Relaxed surfaces of ZrIrSi (Pnma)

Miller indices refer to the conventional cell with roughly a = 6.6 Å, b = 4.0 Å, c = 7.4 Å. A slab's termination, or an adsorbate's site, needn't be the most stable one. Unless it was free, the lattice is the bulk crystal's, which may come from another functional.

A (210) slab (12 Ir, 12 Si and 12 Zr atoms), relaxed in r2SCAN:
36
Lattice="7.3946 0 0 0 10.2932 0 0 0 21.6184" pbc="T T F"
Si 0.878 0.384 7.504
Si 2.82 5.53 7.504
Zr 2.303 2.805 7.864
Zr 1.394 7.951 7.864
Ir 0.58 5.034 8.307
Ir 3.118 10.181 8.307
Ir 6.981 2.155 8.587
Ir 4.111 7.302 8.587
Zr 5.116 4.46 8.789
Zr 5.976 9.606 8.789
Si 4.595 1.69 8.912
Si 6.497 6.836 8.912
Si 0.837 3.502 10.098
Si 2.86 8.648 10.098
Zr 1.387 0.713 10.308
Zr 2.31 5.859 10.308
Ir 3.18 2.896 10.61
Ir 0.518 8.042 10.61
Ir 4.215 0.157 11.008
Ir 6.877 5.304 11.008
Zr 6.007 2.34 11.31
Zr 5.085 7.487 11.31
Si 4.534 4.698 11.52
Si 6.558 9.845 11.52
Si 2.8 1.363 12.706
Si 0.898 6.51 12.706
Zr 1.419 3.74 12.829
Zr 2.279 8.886 12.829
Ir 0.414 0.897 13.032
Ir 3.284 6.044 13.032
Ir 4.277 3.165 13.311
Ir 6.815 8.312 13.311
Zr 5.091 0.248 13.754
Zr 6.001 5.395 13.754
Si 6.517 2.669 14.115
Si 4.575 7.816 14.115

A (210) slab with H added as an adsorbate (1 H, 12 Ir, 12 Si and 12 Zr atoms), relaxed in r2SCAN with the first 18 atoms held:
37
Lattice="7.3946 0 0 0 10.2932 0 0 0 21.6184" pbc="T T F"
Si 0.878 0.384 6.254
Si 2.82 5.53 6.254
Zr 2.303 2.805 6.614
Zr 1.394 7.951 6.614
Ir 0.58 5.034 7.057
Ir 3.118 10.181 7.057
Ir 6.981 2.155 7.337
Ir 4.111 7.302 7.337
Zr 5.116 4.46 7.539
Zr 5.976 9.606 7.539
Si 4.595 1.69 7.662
Si 6.497 6.836 7.662
Si 0.837 3.502 8.848
Si 2.86 8.648 8.848
Zr 1.387 0.713 9.058
Zr 2.31 5.859 9.058
Ir 3.18 2.896 9.36
Ir 0.518 8.042 9.36
Ir 6.852 5.307 9.741
Ir 4.193 0.154 9.785
Zr 6.023 2.335 10.004
Zr 5.083 7.474 10.069
Si 4.532 4.672 10.283
Si 6.552 9.845 10.261
Si 2.769 1.395 11.443
Si 0.872 6.497 11.467
Zr 1.36 3.749 11.599
Zr 2.249 8.88 11.57
Ir 0.407 0.882 11.776
Ir 3.281 6.089 11.757
Ir 4.166 3.223 12.134
Ir 6.802 8.319 12.059
Zr 5.064 0.271 12.486
Zr 5.966 5.404 12.524
Si 6.492 2.655 12.781
Si 4.566 7.843 12.872
H 3.953 3.63 13.687

A (210) slab with H added as an adsorbate (1 H, 12 Ir, 12 Si and 12 Zr atoms), relaxed in r2SCAN with the first 18 atoms held:
37
Lattice="7.3946 0 0 0 10.2932 0 0 0 21.6184" pbc="T T F"
Si 0.878 0.384 6.254
Si 2.82 5.53 6.254
Zr 2.303 2.805 6.614
Zr 1.394 7.951 6.614
Ir 0.58 5.034 7.057
Ir 3.118 10.181 7.057
Ir 6.981 2.155 7.337
Ir 4.111 7.302 7.337
Zr 5.116 4.46 7.539
Zr 5.976 9.606 7.539
Si 4.595 1.69 7.662
Si 6.497 6.836 7.662
Si 0.837 3.502 8.848
Si 2.86 8.648 8.848
Zr 1.387 0.713 9.058
Zr 2.31 5.859 9.058
Ir 3.18 2.896 9.36
Ir 0.518 8.042 9.36
Ir 4.208 0.153 9.756
Ir 6.882 5.306 9.764
Zr 6.002 2.342 10.045
Zr 5.076 7.469 10.035
Si 4.527 4.704 10.277
Si 6.545 9.835 10.266
Si 2.8 1.358 11.455
Si 0.908 6.506 11.461
Zr 1.376 3.709 11.572
Zr 2.297 8.862 11.572
Ir 0.41 0.894 11.763
Ir 3.271 6.023 11.864
Ir 4.257 3.17 12.11
Ir 6.824 8.312 12.055
Zr 5.097 0.258 12.495
Zr 6.023 5.398 12.506
Si 6.497 2.663 12.842
H 3.113 4.463 12.817
Si 4.595 7.815 12.834
